Relaxed crystal structures

Cr3MoO8 (P21/c), relaxed in r2SCAN+U:
{"group": "P2_1/c", "cell": {"a": 5.429, "b": 4.54, "c": 9.919, "beta": 95.96}, "sites": [["Mo", "2a", 0, 0, 0], ["Cr", "2d", 0.5, 0, 0.5], ["Cr", "4e", 0.262, 0.0096, 0.7516], ["O", "4e", 0.231, 0.2956, 0.0766], ["O", "4e", 0.4758, 0.3135, 0.8285], ["O", "4e", 0.7332, 0.3026, 0.5718], ["O", "4e", 0.9731, 0.2997, 0.331]]}

Cr3NbO8 (P21/c), relaxed in r2SCAN+U:
{"group": "P2_1/c", "cell": {"a": 5.424, "b": 4.538, "c": 9.968, "beta": 96.22}, "sites": [["Nb", "2a", 0, 0, 0], ["Cr", "2d", 0.5, 0, 0.5], ["Cr", "4e", 0.2611, 0.0043, 0.7515], ["O", "4e", 0.2325, 0.3103, 0.0783], ["O", "4e", 0.4769, 0.3032, 0.8262], ["O", "4e", 0.7227, 0.3026, 0.5753], ["O", "4e", 0.9762, 0.2982, 0.3239]]}

CrVO4 (I41md), relaxed in HSE06:
{"group": "I4_1md", "cell": {"a": 6.383, "c": 5.719}, "sites": [["Cr", "4a", 0, 0, 0], ["V", "4a", 0, 0, 0.5112], ["O", "8b", 0, 0.3054, -0.0188], ["O", "8b", 0, 0.3079, 0.5134]]}

Cr2VO6 (P21), relaxed in r2SCAN+U:
{"group": "P2_1", "cell": {"a": 5.354, "b": 4.48, "c": 7.31, "beta": 95.15}, "sites": [["V", "2a", 0.8995, 0.994, 0.1696], ["Cr", "2a", 0.5892, 0.0143, 0.8338], ["Cr", "2a", 0.2515, 0.0244, 0.4938], ["O", "2a", 0.1126, 0.3199, 0.0521], ["O", "2a", 0.8002, 0.3246, 0.7413], ["O", "2a", 0.4482, 0.3257, 0.3979], ["O", "2a", 0.708, 0.722, 0.2704], ["O", "2a", 0.3761, 0.7128, 0.9291], ["O", "2a", 0.0532, 0.7178, 0.6081]]}

Cr2NbO6 (P21), relaxed in r2SCAN+U:
{"group": "P2_1", "cell": {"a": 5.473, "b": 4.571, "c": 7.494, "beta": 94.42}, "sites": [["Nb", "2a", 0.9079, 0.994, 0.1766], ["Cr", "2a", 0.5841, -0.0115, 0.8292], ["Cr", "2a", 0.2619, -0.0023, 0.4949], ["O", "2a", 0.1176, 0.2994, 0.0649], ["O", "2a", 0.7856, 0.2942, 0.736], ["O", "2a", 0.4523, 0.2973, 0.3969], ["O", "2a", 0.7081, 0.686, 0.2732], ["O", "2a", 0.386, 0.6891, 0.9375], ["O", "2a", 0.0481, 0.6966, 0.5968]]}

Cr2VO6 (Pna21), relaxed in r2SCAN+U:
{"group": "Pna2_1", "cell": {"a": 9.006, "b": 8.663, "c": 4.477}, "sites": [["V", "4a", 0.865, 0.9216, 0.994], ["Cr", "4a", 0.8748, 0.2472, 0.0149], ["Cr", "4a", 0.8813, 0.587, 0.0251], ["O", "4a", 0.0312, 0.9277, 0.3195], ["O", "4a", 0.0286, 0.2385, 0.3246], ["O", "4a", 0.0263, 0.5857, 0.3263], ["O", "4a", 0.7183, 0.9176, 0.7234], ["O", "4a", 0.7193, 0.2558, 0.7168], ["O", "4a", 0.7259, 0.5772, 0.7161]]}

Cr2VO6 (Pna21), relaxed in r2SCANh:
{"group": "Pna2_1", "cell": {"a": 8.99, "b": 8.618, "c": 4.464}, "sites": [["V", "4a", 0.863, 0.923, 0.994], ["Cr", "4a", 0.8758, 0.2476, 0.0169], ["Cr", "4a", 0.8818, 0.5886, 0.0294], ["O", "4a", 0.0323, 0.9287, 0.3225], ["O", "4a", 0.0291, 0.2373, 0.328], ["O", "4a", 0.0262, 0.5867, 0.3291], ["O", "4a", 0.7174, 0.9179, 0.7278], ["O", "4a", 0.7187, 0.2568, 0.7212], ["O", "4a", 0.7255, 0.5773, 0.7192]]}

Cr2VO6 (Cmcm), relaxed in r2SCAN+U:
{"group": "Cmcm", "cell": {"a": 5.561, "b": 8.148, "c": 18.104}, "sites": [["Cr", "4a", 0, 0, 0], ["Cr", "8f", 0, -0.0004, 0.1671], ["Cr", "4c", 0, 0.6458, 0.25], ["V", "8f", 0, 0.3584, 0.0835], ["O", "16h", 0.2666, 0.4804, 0.0835], ["O", "8g", 0.2647, 0.5228, 0.25], ["O", "8f", 0, 0.2386, 0.0097], ["O", "8f", 0, 0.2382, 0.157], ["O", "8f", 0, 0.7589, 0.1745]]}

Cr2VO6 (P21/c), relaxed in r2SCAN+U:
{"group": "P2_1/c", "cell": {"a": 5.349, "b": 4.489, "c": 15.165, "beta": 105.57}, "sites": [["V", "4e", 0.0496, 0.0248, 0.9089], ["Cr", "4e", 0.2642, 0.0201, 0.7534], ["Cr", "4e", 0.4322, 0.0221, 0.5839], ["O", "4e", 0.3302, 0.3087, 0.9679], ["O", "4e", 0.1765, 0.2775, 0.1346], ["O", "4e", 0.4984, 0.3279, 0.8022], ["O", "4e", 0.6796, 0.3181, 0.6297], ["O", "4e", -0.0029, 0.2878, 0.304], ["O", "4e", 0.8429, 0.3025, 0.4664]]}
